Relaxed structures: amorphous SiO2/HfO2 with an oxide layer of 50% Be and 50% Ta

Each slab has the added oxide between SiO2 below and HfO2 above. Learned potentials melted, quenched and relaxed it. DFT then relaxed only its middle, for up to 12 steps.

A slab (Be4Hf24O110Si24Ta4), relaxed in r2SCAN:
166
Lattice="10.5 0 0 0 10.5 0 0 0 29" pbc="T T F"
O 1.002 2.716 5.445
O 2.104 0.169 5.508
O 2.278 7.878 5.467
O 9.487 4.816 5.562
O 1.642 5.239 5.574
O 3.65 2.209 5.71
O 10.461 9.365 5.77
Si 0.465 4.179 5.987
Si 1.547 9.244 6.049
Si 2.14 1.703 6.06
O 7.857 9.764 6.116
O 6.905 5.936 6.21
O 4.192 6.049 6.152
Si 2.596 6.413 6.172
O 9.032 7.354 6.153
O 5.622 3.816 6.309
Si 8.516 5.862 6.423
O 6.033 1.217 6.482
Si 9.152 8.893 6.581
Si 4.952 2.414 6.658
Si 5.515 5.344 6.825
Si 6.982 0.121 7.184
O 0.287 3.91 7.577
O 2.01 1.713 7.696
O 2.138 6.531 7.727
O 1.738 9.137 7.652
O 8.753 5.523 7.987
O 6.092 9.52 8.014
O 8.085 0.843 8.168
O 4.447 2.524 8.208
O 9.304 9.105 8.217
O 5.449 5.414 8.461
Si 2.284 7.912 8.549
O 3.814 0.083 8.576
Si 3.244 1.565 8.738
Si 9.769 4.477 8.678
O 3.886 8.082 8.798
Si 4.805 9.402 8.985
O 8.684 3.235 9.094
Si 8.1 1.787 9.497
O 1.065 7.879 9.636
Si 10.125 8.706 9.625
O 0.035 5.016 9.923
Si 5.621 5.38 10.077
O 6.618 1.469 10.154
O 3.078 2.098 10.225
O 7.144 5.797 10.449
O 9.028 7.804 10.4
O 5.263 9.718 10.507
O 0.122 10.032 10.481
O 5.033 3.966 10.713
O 8.915 1.321 10.808
O 4.765 6.539 10.83
Si 5.939 0.498 11.279
O 0.787 2.142 11.344
Si 4.097 2.772 11.298
Be 10.298 5.259 11.345
Si 8.172 6.748 11.309
Si 10.297 0.821 11.406
O 4.914 1.551 11.974
O 9.133 5.761 12.11
O 1.097 4.857 12.187
Si 1.394 3.211 12.389
Si 4.387 6.812 12.37
O 2.782 6.891 12.406
O 7.385 7.672 12.376
O 3.02 3.224 12.454
O 6.7 10.24 12.511
O 10.222 0.476 13.003
O 4.951 8.208 12.965
Si 6.476 8.748 13.138
Si 1.698 6.064 13.232
O 4.828 5.55 13.31
O 0.597 7.059 13.735
O 0.591 2.973 13.761
O 8.408 2.305 14.33
O 2.353 5.153 14.444
Ta 9.997 1.397 14.679
Be 10.06 6.566 14.7
O 6.815 8.761 14.747
Ta 4.473 4.897 15.076
O 10.047 5.084 15.118
O 7.621 6.083 15.06
O 6.035 3.947 15.333
Hf 8.192 4.119 15.416
O 1.396 1.718 15.547
O 9.511 7.694 15.64
Hf 1.175 3.87 15.68
O 4.564 6.497 15.937
O 9.816 10.391 15.905
Ta 7.599 7.616 16.062
O 9.821 2.868 16.161
Be 10.25 8.905 16.227
O 3.319 3.782 16.286
Be 1.677 1.199 16.898
O 8.133 4.363 17.415
O 0.761 4.404 17.639
O 6.861 6.702 17.586
O 8.386 8.819 17.6
O 0.498 8.932 17.623
O 3.02 1.234 17.658
O 5.596 1.405 17.849
O 5.713 8.763 17.788
Hf 4.632 6.935 17.935
O 3.227 8.528 17.86
O 0.508 1.293 17.973
O 8.487 1.359 17.985
Hf 4.389 3.06 18.03
O 5.209 4.86 18.05
Hf 9.579 3.114 18.212
Hf 4.372 10.193 18.314
Ta 9.523 10.243 18.303
O 2.893 6.365 18.929
Hf 7.014 5.05 19.215
Hf 1.693 8.362 19.236
O 2.863 3.242 19.328
Hf 6.944 1.48 19.432
Hf 1.568 5.004 19.414
Hf 7.153 8.228 19.356
Hf 1.828 1.449 19.514
O 8.093 3.263 19.633
O 8.17 6.586 19.722
O 8.188 10.102 19.699
O 2.839 10.18 19.712
O 5.56 3.042 19.816
O 0.529 6.713 19.823
O 5.565 6.82 19.807
O 0.286 10.115 19.832
O 0.345 3.136 19.878
O 5.597 10.273 19.892
O 1.499 1.429 21.507
O 6.746 1.425 21.495
O 1.502 4.926 21.513
O 6.749 4.931 21.497
O 1.499 8.421 21.506
O 6.747 8.423 21.501
O 4.219 1.417 21.695
O 9.474 1.427 21.696
O 4.224 4.92 21.704
O 9.475 4.924 21.701
O 4.223 8.418 21.701
O 9.474 8.425 21.695
Hf 0.092 3.175 21.995
Hf 5.335 3.169 21.979
Hf 0.093 6.675 21.992
Hf 5.341 6.67 21.989
Hf 0.09 10.174 21.986
Hf 5.336 10.17 21.984
Hf 2.755 1.416 23.091
Hf 8.002 1.424 23.08
Hf 2.758 4.917 23.097
Hf 8.002 4.924 23.083
Hf 2.755 8.416 23.092
Hf 8.005 8.424 23.083
O 6.71 3.176 23.446
O 1.463 3.169 23.47
O 3.906 3.164 23.514
O 9.15 3.173 23.516
O 1.463 6.676 23.468
O 3.906 6.666 23.519
O 6.712 6.675 23.462
O 9.152 6.676 23.51
O 1.463 10.174 23.458
O 3.906 10.166 23.517
O 6.711 10.18 23.453
O 9.152 10.174 23.509

A slab (Be4Hf24O110Si24Ta4), relaxed in r2SCAN:
166
Lattice="10.5 0 0 0 10.5 0 0 0 29" pbc="T T F"
O 3.56 4.599 5.313
O 1.228 3.155 5.516
O 5.62 2.829 5.639
O 6.222 5.467 5.567
O 1.014 5.761 5.665
O 0.452 0.403 5.91
O 6.392 0.08 6.024
Si 5.069 4.354 5.959
Si 2.032 4.522 5.964
O 8.871 6.285 5.98
O 6.923 8.059 6.088
O 0.21 8.219 6.17
Si 7.275 6.494 6.322
Si 0.953 1.858 6.476
Si 10.4 6.647 6.467
Si 6.131 1.59 6.591
Si 10.399 9.663 6.843
Si 7.186 9.444 6.903
O 8.786 9.761 7.013
O 2.431 1.623 7.086
O 7.603 1.926 7.15
O 10.278 2.245 7.531
O 4.848 4.446 7.566
O 2.263 4.556 7.576
O 5.017 1.381 7.744
O 8.531 4.134 7.906
O 7.056 6.276 7.913
Si 8.781 2.547 8.038
O 0.083 6.417 8.077
Si 3.51 1.493 8.278
O 0.661 9.747 8.288
O 6.623 9.384 8.438
Si 3.548 4.322 8.535
Si 7.683 5.137 8.844
O 3.064 0.186 9.087
O 2.583 8.109 9.086
O 3.448 2.837 9.183
Si 1.901 9.584 9.343
O 3.659 5.592 9.529
O 8.685 2.153 9.598
Si 10.292 6.262 9.648
O 6.469 4.543 9.758
O 8.884 5.503 9.841
O 5.085 7.783 9.941
Si 3.597 7.168 9.954
Si 6.235 8.941 9.952
O 9.99 7.631 10.438
O 0.99 5.494 10.457
O 7.57 8.467 10.698
O 5.839 2.196 10.842
O 5.687 10.166 10.827
O 1.445 9.806 10.876
Si 6.327 3.685 11.107
Si 8.698 2.212 11.206
O 2.894 7.108 11.425
Si 8.723 7.713 11.515
O 7.883 3.621 11.719
Si 6.208 0.868 11.771
O 7.867 0.953 11.758
O 10.182 2.422 11.772
Si 1.755 6.011 11.806
O 8.098 6.374 12.108
O 5.411 4.271 12.29
Si 1.876 10.081 12.436
O 3.323 0.147 12.627
O 2.622 4.857 12.577
Be 8.368 5.028 12.646
O 9.443 8.527 12.742
O 0.63 6.447 12.872
O 0.792 0.567 13.142
O 5.654 0.933 13.252
Si 0.054 1.939 13.297
O 1.603 8.738 13.306
Si 0.248 7.907 13.49
Ta 4.146 4.649 13.616
Be 4.258 0.529 13.762
O 8.839 4.731 14.022
O 0.858 3.121 14.142
O 9.189 2.071 14.15
O 4.96 6.189 14.15
Be 9.781 3.608 14.59
O 3.569 3.316 14.8
O 10.389 7.769 15.06
O 3.763 0.502 15.283
Be 8.358 4.705 15.479
O 8.727 10.268 15.57
Ta 1.985 2.737 15.909
Hf 5.785 6.731 15.988
O 0.691 1.347 16.124
O 9.344 3.693 16.099
O 7.522 7.873 16.132
Hf 8.812 1.708 16.248
Ta 9.166 8.632 16.229
O 7.314 5.325 16.347
O 4.908 8.516 16.28
O 1.46 4.33 16.6
O 4.369 5.478 16.552
Ta 4.172 10.11 16.877
O 7.202 2.189 17.154
O 5.324 0.727 17.718
O 2.538 2.002 17.664
O 10.069 9.428 17.728
O 2.472 9.749 17.719
O 9.624 6.943 17.781
O 2.542 6.966 18.005
O 9.659 1.559 18.088
Hf 0.902 0.488 18.2
Hf 0.91 5.708 18.187
O 6.086 6.585 18.19
Hf 8.022 5.535 18.301
Hf 4.127 5.538 18.463
O 9.891 4.56 18.836
Hf 6.169 2.163 18.926
O 4.723 3.672 18.866
O 2.338 4.61 19.132
O 4.515 9.109 19.064
O 7.526 3.855 19.19
O 7.829 9.135 19.261
Hf 2.656 8.346 19.471
Hf 9.654 8.302 19.509
Hf 2.926 2.723 19.557
Hf 9.29 2.783 19.59
Hf 6.173 8.129 19.564
O 0.917 9.5 19.754
O 0.978 1.786 19.875
O 0.792 6.867 19.931
O 4.383 1.47 20.041
O 7.788 1.489 20.029
O 7.987 6.709 19.983
O 4.295 6.806 20.061
O 2.621 2.751 21.647
O 6.124 2.754 21.644
O 9.615 2.757 21.648
O 2.637 8 21.64
O 6.13 8.003 21.64
O 9.623 8.005 21.647
O 2.626 0.225 21.836
O 6.13 0.228 21.835
O 9.628 0.227 21.839
O 2.629 5.473 21.84
O 6.129 5.475 21.843
O 9.629 5.479 21.85
Hf 0.877 1.341 22.13
Hf 4.378 1.342 22.125
Hf 7.877 1.346 22.127
Hf 0.882 6.588 22.13
Hf 4.381 6.591 22.127
Hf 7.878 6.594 22.132
Hf 2.627 4.004 23.233
Hf 6.126 4.005 23.232
Hf 9.625 4.005 23.237
Hf 2.631 9.253 23.225
Hf 6.13 9.256 23.225
Hf 9.629 9.257 23.23
O 0.871 2.709 23.603
O 4.376 2.711 23.599
O 7.87 2.712 23.605
O 0.886 7.959 23.597
O 4.385 7.961 23.598
O 7.875 7.964 23.604
O 4.378 10.404 23.65
O 0.881 5.151 23.662
O 4.375 5.154 23.658
O 7.876 5.155 23.662
O 0.879 10.4 23.656
O 7.881 10.406 23.653

A slab (Be4Hf24O110Si24Ta4), relaxed in r2SCAN:
166
Lattice="10.5 0 0 0 10.5 0 0 0 29" pbc="T T F"
O 8.038 7.598 5.388
O 9.515 9.741 5.411
O 1.297 8.131 5.474
O 1.598 0.231 5.638
O 1.614 5.299 5.591
O 8.597 4.931 5.774
O 2.584 2.646 5.888
O 6.602 9.758 5.867
Si 8.099 9.102 6.018
Si 0.568 9.525 5.971
O 4.185 0.449 6.349
Si 1.216 6.733 6.314
O 0.085 3.268 6.386
Si 1.607 3.85 6.396
Si 8.619 6.443 6.352
Si 2.69 1.112 6.471
Si 9.147 3.828 6.849
O 10.165 6.702 6.754
O 7.977 2.748 7.015
Si 5.559 10.349 7.007
O 2.138 6.81 7.65
O 8.351 9.051 7.63
O 0.426 9.484 7.598
O 7.773 6.522 7.725
O 6.371 1.012 7.754
O 2.039 4.202 7.914
O 2.243 1.185 8.04
O 9.152 0.88 8.215
Si 7.746 1.691 8.211
O 5.19 9.317 8.239
O 9.245 4.48 8.358
Si 9.56 9.828 8.385
Si 2.451 5.575 8.662
O 4.779 3.077 8.854
Si 8.066 5.465 8.905
O 4.051 5.562 8.908
O 6.657 4.666 8.985
Si 5.517 1.714 9.244
Si 2.786 0.617 9.491
Si 5.158 4.534 9.523
O 7.079 1.981 9.694
O 4.365 0.872 9.912
O 1.557 5.776 9.988
O 9.662 9.522 9.962
O 2.619 9.565 10.015
O 8.346 6.324 10.197
O 1.847 1.481 10.487
O 5.248 4.438 11.143
Si 9.139 10.178 11.363
Si 1.154 6.113 11.508
O 9.931 1.107 11.566
Si 2.519 9.092 11.551
O 7.563 10.06 11.634
O 1.558 7.745 11.68
Si 1.033 1.208 11.849
Si 8.489 6.122 11.786
O 10.104 6.104 11.918
O 7.751 4.722 12.181
O 1.446 10.134 12.301
O 1.862 4.988 12.41
Si 6.165 4.366 12.525
O 7.811 7.322 12.587
O 3.745 9.001 12.576
O 9.588 9.253 12.634
O 1.531 2.314 12.888
Be 0.469 8.636 12.858
O 6.133 2.811 13.059
Ta 7.512 9.099 13.423
Si 1.341 3.838 13.479
O 5.652 5.429 13.591
O 10.331 4.013 13.841
O 5.86 8.208 13.995
O 7.1 0.429 14.065
O 0.692 7.751 14.052
Si 6.847 2.031 14.326
Be 6 6.616 14.438
Be 9.031 4.048 14.535
Ta 3.908 8.8 14.557
O 8.065 2.92 14.829
O 2.318 4.093 14.752
O 3.43 7.054 14.901
O 8.473 8.559 14.946
O 2.455 9.846 14.987
O 8.847 5.506 15.27
Hf 10.059 7.495 15.5
O 5.71 2.01 15.567
Be 1.169 10.352 15.683
O 0.596 1.267 15.971
Hf 2.839 5.478 15.997
O 6.434 6.377 15.977
O 4.873 9.343 16.139
O 0.345 9.148 16.445
Si 7.852 5.811 16.488
O 0.842 6.023 16.476
O 4.559 4.484 16.565
O 2.999 2.269 16.848
Ta 4.74 2.53 17.058
O 8.848 6.808 17.426
Hf 0.985 2.121 17.579
O 7.367 4.662 17.596
O 3.67 6.724 17.613
O 7.388 0.05 17.729
O 1.973 4.309 17.896
Hf 5.752 9.478 17.858
O 2.023 0.296 17.994
Hf 5.436 5.699 18.088
O 4.832 0.936 18.339
O 10.02 3.77 18.27
Ta 0.467 5.59 18.346
O 6.388 7.535 18.276
Hf 0.525 9.461 18.396
O 1.133 7.466 18.533
O 10.131 0.897 18.694
O 4.944 3.573 18.79
O 4.235 9.061 19.236
Hf 8.295 0.379 19.405
Hf 8.299 4.094 19.408
Hf 3.019 7.437 19.428
Hf 8.058 7.464 19.446
O 9.385 8.995 19.395
Hf 3.251 0.356 19.515
Hf 3.172 4.075 19.591
O 9.531 5.831 19.664
O 4.282 5.83 19.82
O 2.236 2.238 19.851
O 7.546 2.269 19.859
O 6.992 5.63 19.946
O 1.724 5.592 19.974
O 1.867 9.301 20.036
O 6.993 9.283 20.023
O 3.02 0.474 21.625
O 8.271 0.473 21.629
O 3.018 3.974 21.627
O 8.27 3.973 21.631
O 3.021 7.474 21.624
O 8.272 7.472 21.63
O 0.492 0.473 21.818
O 5.742 0.474 21.822
O 0.49 3.974 21.822
O 5.74 3.972 21.821
O 0.491 7.474 21.821
O 5.744 7.473 21.821
Hf 1.606 2.225 22.108
Hf 6.858 2.224 22.114
Hf 1.606 5.725 22.108
Hf 6.857 5.722 22.112
Hf 1.607 9.224 22.106
Hf 6.858 9.223 22.111
Hf 4.27 0.472 23.211
Hf 9.523 0.472 23.212
Hf 4.269 3.971 23.212
Hf 9.52 3.973 23.215
Hf 4.271 7.472 23.208
Hf 9.521 7.473 23.214
O 0.168 2.222 23.635
O 2.975 2.225 23.583
O 5.417 2.223 23.638
O 8.227 2.225 23.589
O 0.168 5.724 23.636
O 2.974 5.728 23.582
O 5.415 5.721 23.634
O 8.225 5.725 23.588
O 0.169 9.224 23.634
O 2.976 9.227 23.581
O 5.417 9.222 23.634
O 8.226 9.226 23.587

A slab (Be4Hf24O110Si24Ta4), relaxed in r2SCAN:
166
Lattice="10.5 0 0 0 10.5 0 0 0 29" pbc="T T F"
O 6.117 7.909 5.42
O 3.55 8.438 5.359
O 8.722 7.001 5.591
O 0.806 8.001 5.553
O 2.307 5.9 5.8
O 5.354 0.035 6.018
Si 2.321 7.546 5.981
Si 4.986 8.916 6.045
O 6.654 5.325 6.061
Si 7.18 6.887 6.151
O 6.625 2.439 6.423
Si 10.06 7.42 6.457
Si 6.469 0.862 6.943
O 7.717 10.283 6.887
O 0.992 3.598 6.994
Si 6.401 3.985 7.004
Si 1.484 5.181 7.048
O 0.138 6.085 7.218
O 9.618 8.591 7.509
O 4.889 4.062 7.573
O 7.299 7.582 7.637
O 2.421 7.739 7.596
O 4.834 8.659 7.652
Si 8.091 9.01 7.874
O 7.447 4.266 8.203
Si 1.266 2.675 8.329
O 2.571 5.163 8.274
O 0.709 1.144 8.441
Si 3.432 8.661 8.446
O 2.777 10.134 8.439
O 2.889 2.609 8.52
O 6.251 1.048 8.568
Si 3.678 4.028 8.64
Si 1.443 0.015 9.34
O 8.207 9.315 9.464
O 0.566 3.405 9.575
Si 7.259 4.49 9.789
O 0.368 9.403 9.813
O 3.433 8.121 9.948
Si 6.651 1.509 10.081
O 6.482 3.116 10.202
O 4.045 4.337 10.173
O 6.245 5.658 10.294
O 8.676 4.806 10.466
Si 9.456 8.888 10.479
O 9.541 7.264 10.604
O 2.011 0.631 10.72
O 8.126 1.379 10.823
O 5.592 0.67 10.92
Si 0.739 3.644 11.149
Si 4.939 5.227 11.176
Si 9.592 5.848 11.346
O 0.609 5.235 11.352
Si 3.574 7.955 11.538
O 2.118 3.041 11.741
O 4.172 6.493 11.772
O 9.152 9.425 11.938
O 10.056 2.865 11.958
Si 2.288 1.454 12.061
O 4.581 9.068 12.094
Si 8.653 2.12 12.177
Si 5.015 0.1 12.306
O 2.191 8.059 12.391
O 5.34 4.434 12.515
O 3.742 1.063 12.638
O 7.631 3.228 12.766
O 9.177 5.746 12.907
Be 8.744 10.045 13.194
O 1.29 1.087 13.273
O 8.795 1.083 13.434
O 6.064 0.176 13.492
Si 6.36 3.839 13.587
Si 1.901 8.052 13.989
O 0.305 7.955 14.27
O 5.555 2.666 14.372
Be 5.993 1.185 14.582
O 7.033 4.85 14.643
Hf 9.04 4.84 14.64
O 2.668 6.794 14.708
O 2.53 9.334 14.737
O 8.637 9.633 14.735
Hf 1.967 0.671 15.041
Be 4.3 2.966 15.281
O 8.891 2.916 15.357
O 4.12 4.507 15.415
O 3.454 1.749 15.532
Ta 8.84 1.108 15.592
O 8.911 6.481 15.692
Ta 9.49 8.218 15.678
O 0.181 0.863 15.901
O 6.799 1.02 15.867
O 0.446 4.58 15.869
O 5.3 7.505 15.91
Ta 3.934 6.206 15.975
O 0.386 8.685 16.796
O 8.258 8.532 17.322
O 8.579 0.586 17.496
Ta 1.155 4.468 17.544
O 2.564 6.271 17.5
O 2.562 3.24 17.628
O 5.223 2.841 17.704
O 5.036 5.799 17.701
Hf 6.302 7.761 17.657
Hf 6.421 1.152 17.874
O 7.537 6.074 17.949
O 5.658 9.72 17.869
O 7.698 2.823 18.048
Hf 1.262 7.837 18.336
O 2.275 9.745 18.315
O 10.461 3.375 18.447
Hf 6.472 4.378 18.386
O 0.167 6.017 18.401
Be 1.393 0.397 19.036
Hf 8.859 9.682 19.09
Hf 3.726 2.765 19.247
O 10.383 0.614 19.321
O 4.97 7.825 19.261
Hf 4.064 9.71 19.335
O 4.925 1.032 19.402
Hf 9.123 2.338 19.362
Hf 3.839 6.061 19.415
Hf 8.915 6.397 19.378
O 10.203 8.197 19.484
O 7.667 0.803 19.784
O 2.439 1.174 19.832
O 5.077 4.396 19.816
O 2.462 4.553 19.788
O 7.672 8.012 19.788
O 8.005 4.504 19.865
O 2.556 7.744 19.869
O 3.683 2.714 21.472
O 8.932 2.711 21.471
O 3.684 6.203 21.471
O 8.932 6.208 21.47
O 3.686 9.703 21.466
O 8.939 9.705 21.47
O 1.153 2.706 21.661
O 6.404 2.708 21.665
O 1.154 6.205 21.661
O 6.405 6.206 21.667
O 1.159 9.706 21.669
O 6.409 9.704 21.659
Hf 7.522 0.958 21.947
Hf 2.273 7.955 21.948
Hf 2.27 0.958 21.951
Hf 2.273 4.457 21.953
Hf 7.522 4.457 21.953
Hf 7.525 7.955 21.952
Hf 4.935 2.706 23.057
Hf 10.184 2.706 23.055
Hf 4.936 6.204 23.058
Hf 10.187 6.205 23.056
Hf 4.938 9.704 23.05
Hf 10.185 9.705 23.058
O 3.639 0.959 23.422
O 8.886 0.96 23.423
O 3.64 4.463 23.431
O 8.891 4.463 23.428
O 3.642 7.957 23.421
O 8.893 7.958 23.428
O 0.829 0.958 23.48
O 6.08 0.953 23.472
O 0.833 4.454 23.479
O 6.084 4.453 23.482
O 0.835 7.954 23.478
O 6.085 7.958 23.479

A slab (Be4Hf24O110Si24Ta4), relaxed in r2SCAN:
166
Lattice="10.5 0 0 0 10.5 0 0 0 29" pbc="T T F"
O 10.174 3.996 5.464
O 0.719 6.55 5.531
O 10.313 9.225 5.624
O 7.575 3.194 5.765
O 2.319 4.42 5.842
O 6.128 1.006 5.941
O 9.475 1.37 5.855
O 4.923 3.544 6.116
Si 0.816 5 6.096
Si 9.132 2.937 6.172
Si 0.765 8.012 6.235
O 2.261 8.677 6.295
Si 6.217 2.586 6.443
O 4.152 6.164 6.384
Si 10.264 0.127 6.508
O 5.412 8.695 6.518
Si 3.755 4.588 6.615
O 3.888 0.28 6.695
O 1.303 0.606 6.724
Si 5.433 10.312 6.836
Si 2.505 10.096 7.097
Si 4.936 7.294 7.261
O 0.504 5.069 7.694
O 6.242 6.45 7.708
O 9.269 3.171 7.776
O 0.287 7.834 7.779
O 9.679 10.195 7.971
O 6.409 2.52 8.068
O 8.171 8.088 8.129
O 3.454 4.271 8.178
O 6.099 10.469 8.319
Si 9.619 8.668 8.529
Si 9.75 4.507 8.561
O 4.032 7.667 8.565
O 8.523 5.543 8.687
Si 7.463 6.754 8.701
O 2.544 9.824 8.689
Si 6.594 1.3 9.129
Si 3.247 8.693 9.547
O 8.083 1.439 9.726
Si 3.182 4.048 9.738
O 2.02 2.94 10.043
O 10.183 4.142 10.061
O 9.997 8.268 10.066
O 6.929 6.921 10.233
O 5.642 1.384 10.415
O 2.714 5.436 10.367
O 2.115 7.911 10.383
O 4.541 3.693 10.5
O 4.192 9.396 10.649
Si 0.617 3.085 10.854
O 10.35 1.664 10.99
Si 8.843 1.074 11.099
O 8.743 9.992 11.19
Si 2.556 6.685 11.324
Si 5.191 2.562 11.424
Si 9.559 8.693 11.561
Si 6.952 7.208 11.841
O 6.499 3.227 12.147
O 3.933 7.196 12.06
O 6.178 8.627 12.105
Si 4.575 8.731 12.07
O 8.557 7.509 12.178
O 0.841 3.699 12.335
O 4.092 1.826 12.379
O 1.425 6.35 12.389
O 8.185 1.414 12.52
O 6.419 6.185 12.905
O 10.45 8.756 12.897
Si 0.819 5.079 13.185
O 3.965 9.529 13.344
Si 7.308 2.462 13.359
O 9.828 5.602 13.533
Be 9.486 7.176 13.535
O 1.69 0.491 13.618
O 4.531 4.624 13.684
Be 5.061 6.11 13.706
Ta 3.404 0.953 13.93
Be 0.648 9.815 14.034
O 6.035 1.983 14.273
O 8.454 3.078 14.357
O 1.778 4.865 14.46
O 4.439 7.124 14.758
O 3.178 2.538 14.924
O 9.001 7.275 15.032
O 1.317 8.698 15.039
O 10 0.034 15.084
Ta 5.138 3.608 15.066
Hf 3.277 8.542 15.304
O 6.652 4.633 15.386
Hf 8.631 5.162 15.391
O 3.906 0.017 15.675
O 10.297 4.014 15.75
Hf 9.743 1.984 15.758
Ta 1.859 3.826 16.048
Hf 9.814 8.768 16.126
O 3.851 4.399 16.339
O 1.08 2.14 16.657
O 5.484 2.338 16.826
O 8.613 1.98 17.25
O 8.455 5.583 17.289
O 3.209 8.309 17.33
O 8.34 9.194 17.309
O 1.74 5.098 17.418
Hf 4.704 0.591 17.619
O 5.636 9.137 17.622
O 0.366 8.273 17.706
O 5.533 5.724 17.836
O 3.362 2.142 17.957
Hf 4.699 3.781 18.1
Ta 4.91 7.455 18.21
O 6.322 0.7 18.848
Be 10.231 7.457 18.866
O 0.94 0.008 19.046
Hf 7.557 5.519 19.046
Hf 2.007 8.842 19.044
Hf 7.404 9.369 18.997
Hf 7.849 2.134 19.09
O 6.408 3.673 19.083
Hf 1.848 1.707 19.19
O 3.503 0.032 19.33
O 0.795 3.358 19.402
Hf 1.607 5.102 19.393
O 6.401 7.496 19.377
O 8.885 7.221 19.53
O 8.707 0.318 19.647
O 8.774 3.919 19.625
O 3.441 4.111 19.611
O 1.011 7.068 19.624
O 3.657 7.351 19.597
O 2.387 2.03 21.238
O 7.638 2.032 21.243
O 2.379 5.515 21.241
O 7.629 5.516 21.243
O 2.386 9.019 21.24
O 7.638 9.019 21.241
O 4.913 2.025 21.436
O 10.162 2.021 21.433
O 4.905 5.524 21.442
O 10.155 5.518 21.438
O 4.908 9.02 21.437
O 10.162 9.016 21.43
Hf 3.797 0.274 21.725
Hf 9.048 0.268 21.723
Hf 3.791 3.772 21.728
Hf 9.038 3.768 21.729
Hf 3.792 7.271 21.729
Hf 9.043 7.267 21.726
Hf 1.129 2.021 22.821
Hf 6.38 2.024 22.826
Hf 1.124 5.516 22.825
Hf 6.375 5.521 22.829
Hf 1.128 9.016 22.821
Hf 6.378 9.021 22.823
O 2.42 0.273 23.189
O 7.671 0.273 23.19
O 10.481 0.266 23.248
O 2.416 3.77 23.199
O 7.665 3.772 23.204
O 2.416 7.269 23.196
O 7.668 7.269 23.194
O 5.231 0.272 23.251
O 5.224 3.772 23.257
O 10.474 3.768 23.255
O 5.227 7.276 23.258
O 10.477 7.269 23.253
